Relaxed structures from a DFT study of a Si dangling bond (backed by two Si and one O) near the interface of HfSiO4 on Si(001)

They can include metastable forms and reference structures, such as a clean host or a free molecule. Learned potentials proposed many of the starting structures, and made any amorphous part.

A reaction's end (FH4Hf19O88Si123, net moment 1 μB), relaxed in HSE06:
235
Lattice="10.8885 0 0 0 10.8885 0 -1.2979 0.0441 32.6726" pbc="T T T"
O 3.594 6.811 0.115
O 9.271 1.449 0.175
O 1.185 3.96 0.197
Si 5.634 10.164 0.445
H 5.331 2.023 0.511
Si 0.235 5.267 0.495
Si 4.823 5.764 0.451
Si 8.132 2.534 0.631
Si 7.447 8.611 0.649
Si 10.365 0.356 0.7
Si 2.548 7.927 0.736
Si 2.247 2.928 0.872
Si 6.289 1.385 1.534
Si 9.33 4.201 1.77
Si 6.446 6.857 1.822
Si 3.839 9.524 1.873
Si 9.178 9.591 1.889
Si 3.86 4.173 1.967
Si 1.025 1.402 2.099
Si 1.092 6.763 2.088
Si 7.882 5.49 3.124
Si 5.198 2.706 3.224
Si 7.841 0.033 3.285
Si 10.571 2.861 3.321
Si 5.115 8.147 3.294
Si 10.546 8.203 3.25
Si 2.477 10.888 3.258
Si 2.488 5.453 3.41
Si 6.568 4.101 4.548
Si 3.801 1.394 4.611
Si 9.199 1.441 4.61
Si 9.182 6.835 4.583
Si 1.078 9.54 4.593
Si 6.482 9.548 4.622
Si 1.073 4.117 4.709
Si 3.812 6.84 4.722
Si 10.601 0.049 5.925
Si 5.139 0.031 5.98
Si 2.434 2.723 6.003
Si 7.876 2.778 5.987
Si 5.208 5.444 5.967
Si 10.566 5.505 5.977
Si 2.416 8.21 6.008
Si 7.853 8.188 5.972
Si 1.061 1.37 7.348
Si 6.511 1.399 7.318
Si 3.815 4.104 7.316
Si 1.046 6.847 7.335
Si 9.243 9.566 7.286
Si 9.238 4.127 7.353
Si 6.522 6.818 7.359
Si 3.782 9.57 7.36
Si 7.878 0.024 8.649
Si 2.435 5.475 8.648
Si 2.421 0.029 8.724
Si -0.291 2.751 8.698
Si 5.164 2.756 8.678
Si 7.883 5.47 8.727
Si -0.302 8.216 8.672
Si 5.145 8.189 8.702
Si 3.815 1.409 10.037
Si 9.208 1.379 10.03
Si 1.102 4.121 10.027
Si 3.764 6.824 10.046
Si 9.247 6.862 10.048
Si 6.537 9.557 10.037
Si 6.503 4.101 10.069
Si 1.055 9.536 10.061
Si 5.178 0.045 11.379
Si 7.841 2.708 11.418
Si 2.488 2.789 11.387
Si -0.259 5.496 11.365
Si 5.133 5.478 11.405
Si 2.412 8.174 11.429
Si 7.88 8.197 11.421
Si -0.326 10.903 11.376
Si 1.097 1.386 12.625
Si 9.241 4.124 12.653
Si 3.826 9.564 12.71
Si 6.479 1.361 12.84
Si 3.826 4.129 12.825
Si 1.063 6.809 12.816
Si 6.488 6.837 12.758
Si 9.224 9.565 12.796
Si -0.237 2.765 13.916
Si 2.439 0.048 13.992
Si 7.847 5.406 14.03
Si -0.328 8.177 14.15
Si 5.164 8.252 14.128
Si 5.149 2.753 14.233
Si 2.463 5.482 14.194
Si 7.837 10.867 14.199
Si 9.304 1.455 15.274
Si 1.05 4.042 15.404
Si 9.081 6.827 15.415
Si 1.148 9.565 15.378
Si 3.664 1.387 15.493
Si 3.855 6.881 15.531
Si 6.603 4.08 15.563
Si 6.514 9.495 15.673
Si -0.138 0.194 16.569
Si -0.505 5.309 16.563
Si 5.623 5.884 16.691
Si 8.356 2.971 16.782
Si 2.734 8.534 16.805
Si 4.89 10.793 16.811
Si 2.001 2.442 16.866
Si 7.322 7.548 16.874
O 9.357 4.208 17.219
O 0.894 1.268 17.32
O 3.839 9.648 17.505
H 9.98 10.34 17.594
O 0.306 6.189 17.655
O 5.349 0.813 18.1
O 8.211 2.055 18.092
H 5.24 5.526 18.078
O 2.072 8.211 18.263
O 2.351 2.967 18.353
O 7.636 7.539 18.482
Hf 0.585 7.168 19.292
O 3.152 0.648 19.616
Si 4.783 1.001 19.598
O -0.321 0.45 19.825
O 9.917 8.562 19.76
Hf 3.195 9.421 19.884
Hf 8.833 1.725 19.95
Hf 1.523 2.106 19.986
O 9.815 5.886 19.999
O -0.116 3.259 20.147
O 4.149 7.736 20.065
O 5.087 2.451 20.211
O 4.339 5.053 20.238
O 7.499 0.395 20.297
O 1.95 6.254 20.297
O 1.27 9.219 20.32
O 8.329 3.641 20.441
Hf 8.245 7.293 20.35
Si -0.228 9.843 20.494
O 5.198 10.541 20.465
Si 9.716 4.391 20.713
Si 3.515 6.376 20.715
Si 4.25 3.627 20.992
O 2.711 3.18 21.083
O 7.594 8.988 21.258
Si 6.62 10.363 21.433
O 7.059 6.231 21.649
O 1.386 0.951 21.883
O 3.166 9.763 22.045
O 9.33 1.652 22.101
O -0.617 9.903 22.053
O 9.959 4.735 22.285
O 3.616 6.588 22.291
O 9.295 7.362 22.335
O 4.914 3.881 22.481
O 6.919 0.561 22.649
O 5.737 9.243 22.596
Si 2.662 0.294 22.711
O 3.825 1.351 22.92
Si 8.021 1.661 23.118
Si 9.663 6.038 23.208
Hf 7.348 8.002 23.181
Hf -0.186 0.389 23.306
Hf 6.566 5.036 23.316
Hf 4.132 8.192 23.32
O 7.344 3.104 23.357
O 5.74 6.96 23.877
O 8.255 5.903 24.042
O 2.083 7.985 24.019
O 1.843 10.895 24.093
Hf 4.575 2.688 24.181
O 0.048 6.18 24.164
O 8.908 0.985 24.344
O 7.855 9.121 24.657
Si 1.344 6.809 24.871
O -0.237 10.02 24.945
O 5.689 1.329 25.001
O 5.63 4.384 25.15
O 2.441 5.658 25.204
O 3.96 9.195 25.163
O 3.02 3.115 25.315
Hf 1.732 9.422 25.72
Hf 8.861 10.306 25.796
Si 2.541 4.384 26.197
O 0.959 7.666 26.186
Si 5.917 1.101 26.558
Si 4.516 9.274 26.687
O 7.442 0.66 26.904
O 1.089 4.258 26.922
O -1.064 1.153 26.959
O 5.055 10.738 27.036
O 5.629 8.166 27.069
Hf 5.725 4.426 27.197
O 1.154 10.572 27.24
O 5.661 2.498 27.294
O 3.606 4.602 27.43
O 8.97 9.169 27.416
O 3.146 9.121 27.515
O 7.649 4.732 27.695
Si 0.192 0.748 27.835
O 1.146 1.98 28.37
O 5.177 6.137 28.64
Si 5.768 7.651 28.625
Hf 8.395 1.089 28.668
O 9.586 3.215 28.843
Hf 0.621 4.065 28.762
Si 8.675 4.61 28.935
Si 8.451 8.887 28.91
O 3.609 0.825 29.044
O -0.89 5.609 29.03
O 7.351 7.689 29.002
O -0.616 0.319 29.207
Si 2.352 1.65 29.52
O 5.29 3.818 29.546
O 7.829 10.266 29.469
O 4.86 8.554 29.581
Hf 3.692 5.012 29.71
O 1.628 5.671 29.653
Hf 3.295 9.767 29.672
O 7.212 2.093 29.797
O 2.44 3.264 29.833
O -1.115 8.492 29.835
O 1.57 8.695 29.916
O 7.764 4.585 30.28
O 1.64 0.505 30.45
Si 6.602 3.433 30.417
Hf 0.186 6.991 30.381
Hf 0.165 10.053 30.73
O 3.953 5.365 31.607
O 3.828 10.169 31.582
O -0.922 6.077 31.735
O 6.215 3.273 31.96
H 6.588 8.236 31.964
O 0.406 8.412 32.068
O -1 10.805 32.077
F 1.648 2.249 32.303

A reaction's end (FH3Hf19O88Si123), relaxed in HSE06:
234
Lattice="10.8885 0 0 0 10.8885 0 -1.2979 0.0441 32.6726" pbc="T T T"
O 3.598 6.827 0.1
O 9.265 1.436 0.161
O 1.215 3.937 0.159
Si 4.829 5.786 0.444
Si 0.254 5.237 0.489
Si 5.623 10.257 0.459
Si 8.12 2.506 0.64
Si 7.432 8.67 0.648
Si 10.367 0.354 0.701
Si 2.547 7.933 0.732
Si 2.278 2.928 0.873
Si 6.488 1.249 1.771
Si 9.332 4.188 1.751
Si 6.456 6.883 1.805
Si 3.843 9.534 1.865
Si 9.196 9.585 1.898
Si 3.872 4.194 1.958
Si 1.036 1.406 2.088
Si 1.107 6.745 2.082
Si 7.891 5.498 3.1
Si 5.207 2.695 3.17
Si 10.56 8.188 3.24
Si 7.86 0.042 3.288
Si 10.579 2.859 3.313
Si 5.127 8.159 3.289
Si 2.477 10.885 3.253
Si 2.506 5.456 3.417
Si 6.573 4.096 4.514
Si 3.815 1.395 4.588
Si 9.225 1.435 4.618
Si 9.193 6.827 4.575
Si 1.085 9.532 4.588
Si 6.505 9.542 4.625
Si 1.084 4.114 4.702
Si 3.83 6.848 4.72
Si 10.617 0.043 5.926
Si 5.152 0.032 5.966
Si 2.449 2.718 5.99
Si 7.883 2.78 5.969
Si 5.223 5.438 5.951
Si 10.577 5.501 5.97
Si 2.427 8.21 6.005
Si 7.865 8.178 5.97
Si 1.078 1.365 7.343
Si 6.521 1.401 7.307
Si 3.827 4.103 7.304
Si 9.244 4.125 7.343
Si 1.056 6.845 7.329
Si 9.254 9.561 7.284
Si 6.534 6.809 7.353
Si 3.794 9.573 7.352
Si 7.886 0.023 8.64
Si 2.445 5.472 8.64
Si 2.434 0.026 8.721
Si -0.281 2.747 8.687
Si 5.174 2.755 8.67
Si 7.894 5.466 8.723
Si -0.291 8.213 8.669
Si 5.155 8.186 8.692
Si 3.826 1.409 10.032
Si 9.217 1.377 10.023
Si 1.11 4.118 10.019
Si 3.772 6.823 10.039
Si 9.256 6.859 10.045
Si 6.545 9.555 10.029
Si 6.512 4.099 10.065
Si 1.065 9.534 10.058
Si 5.187 0.042 11.374
Si 7.85 2.705 11.413
Si 2.496 2.788 11.381
Si -0.25 5.493 11.361
Si 5.141 5.477 11.4
Si 2.422 8.171 11.425
Si 7.888 8.196 11.415
Si -0.318 10.901 11.372
Si 1.104 1.385 12.621
Si 9.249 4.121 12.649
Si 3.834 9.563 12.706
Si 6.486 1.359 12.836
Si 3.832 4.128 12.82
Si 1.07 6.807 12.813
Si 6.495 6.836 12.754
Si 9.231 9.564 12.792
Si -0.231 2.763 13.915
Si 2.446 0.047 13.988
Si 7.854 5.405 14.026
Si -0.321 8.176 14.147
Si 5.171 8.252 14.126
Si 5.154 2.751 14.228
Si 2.47 5.481 14.192
Si 7.843 10.865 14.197
Si 9.31 1.453 15.271
Si 1.056 4.042 15.402
Si 9.086 6.827 15.412
Si 1.155 9.565 15.374
Si 3.669 1.386 15.491
Si 3.86 6.88 15.53
Si 6.609 4.079 15.558
Si 6.519 9.495 15.674
Si -0.132 0.193 16.567
Si -0.5 5.307 16.561
Si 5.628 5.882 16.688
Si 8.36 2.969 16.779
Si 2.737 8.534 16.805
Si 4.893 10.793 16.812
Si 2.005 2.442 16.866
Si 7.326 7.547 16.873
O 9.362 4.205 17.216
O 0.898 1.267 17.319
O 3.842 9.647 17.506
H 9.989 10.336 17.592
O 0.307 6.187 17.656
O 5.347 0.815 18.102
O 8.212 2.055 18.09
H 5.245 5.522 18.075
O 2.071 8.213 18.263
O 2.351 2.969 18.354
O 7.636 7.537 18.483
Hf 0.582 7.17 19.291
O 3.149 0.649 19.616
Si 4.779 1.003 19.599
O -0.327 0.451 19.825
O 9.913 8.563 19.762
Hf 3.192 9.423 19.885
Hf 8.828 1.726 19.95
Hf 1.519 2.108 19.985
O 9.811 5.888 20.001
O -0.119 3.261 20.148
O 4.145 7.738 20.069
O 5.082 2.453 20.215
O 4.335 5.056 20.244
O 7.494 0.397 20.298
O 1.946 6.257 20.299
O 1.266 9.221 20.319
O 8.326 3.643 20.44
Hf 8.24 7.294 20.352
Si -0.233 9.845 20.494
O 5.192 10.543 20.467
Si 9.713 4.393 20.714
Si 3.511 6.379 20.719
Si 4.244 3.628 20.997
O 2.706 3.181 21.084
O 7.586 8.989 21.259
Si 6.614 10.365 21.434
O 7.052 6.232 21.653
O 1.38 0.953 21.883
O 3.16 9.767 22.048
O 9.323 1.654 22.102
O -0.622 9.905 22.053
O 9.954 4.738 22.287
O 3.61 6.593 22.296
O 9.287 7.364 22.337
O 4.905 3.882 22.488
O 6.911 0.564 22.65
O 5.73 9.246 22.6
Si 2.653 0.297 22.713
O 3.814 1.356 22.927
Si 8.014 1.664 23.119
Si 9.655 6.041 23.21
Hf 7.339 8.004 23.183
Hf -0.195 0.39 23.307
Hf 6.558 5.038 23.32
Hf 4.124 8.195 23.326
O 7.34 3.109 23.357
O 5.732 6.963 23.881
O 8.248 5.904 24.045
O 2.074 7.989 24.022
O 1.833 10.897 24.094
Hf 4.56 2.693 24.189
O 0.038 6.184 24.168
O 8.899 0.988 24.345
O 7.845 9.125 24.657
Si 1.334 6.814 24.875
O -0.247 10.023 24.947
O 5.677 1.333 25.005
O 5.623 4.386 25.157
O 2.429 5.662 25.21
O 3.948 9.194 25.174
O 3.006 3.12 25.325
Hf 1.723 9.428 25.723
Hf 8.85 10.31 25.797
Si 2.525 4.39 26.206
O 0.95 7.672 26.19
Si 5.904 1.105 26.563
Si 4.502 9.278 26.699
O 7.429 0.663 26.91
O 1.073 4.268 26.933
O 9.807 1.161 26.96
O 5.042 10.743 27.041
O 5.615 8.171 27.085
Hf 5.71 4.428 27.206
O 1.144 10.586 27.234
O 5.644 2.501 27.297
O 3.593 4.61 27.437
O 8.955 9.168 27.415
O 3.135 9.132 27.53
O 7.624 4.726 27.735
Si 0.178 0.756 27.833
O 1.125 1.991 28.371
Si 5.757 7.658 28.641
Hf 8.38 1.09 28.675
O 5.163 6.144 28.656
Hf 0.596 4.072 28.772
O 9.561 3.204 28.871
Si 8.444 8.885 28.911
O 3.586 0.844 29.041
Si 8.646 4.595 28.979
O 7.342 7.69 29.012
O -0.92 5.598 29.061
O -0.626 0.316 29.203
Si 2.329 1.665 29.524
O 7.825 10.263 29.474
O 5.26 3.812 29.558
O 4.854 8.566 29.599
Hf 3.674 5.022 29.709
O 1.61 5.681 29.652
Hf 3.299 9.791 29.69
O 7.175 2.076 29.799
O 2.41 3.277 29.843
O -1.116 8.49 29.829
O 1.58 8.714 29.936
O 7.731 4.551 30.324
Si 6.558 3.403 30.437
Hf 0.175 6.994 30.394
O 1.619 0.529 30.462
Hf 0.159 10.059 30.726
O 3.953 5.373 31.603
O 3.842 10.259 31.586
O -0.923 6.068 31.741
O 6.139 3.203 31.976
H 6.564 8.308 31.956
O 0.389 8.412 32.071
O -0.999 10.807 32.075
F 1.774 2.236 32.365
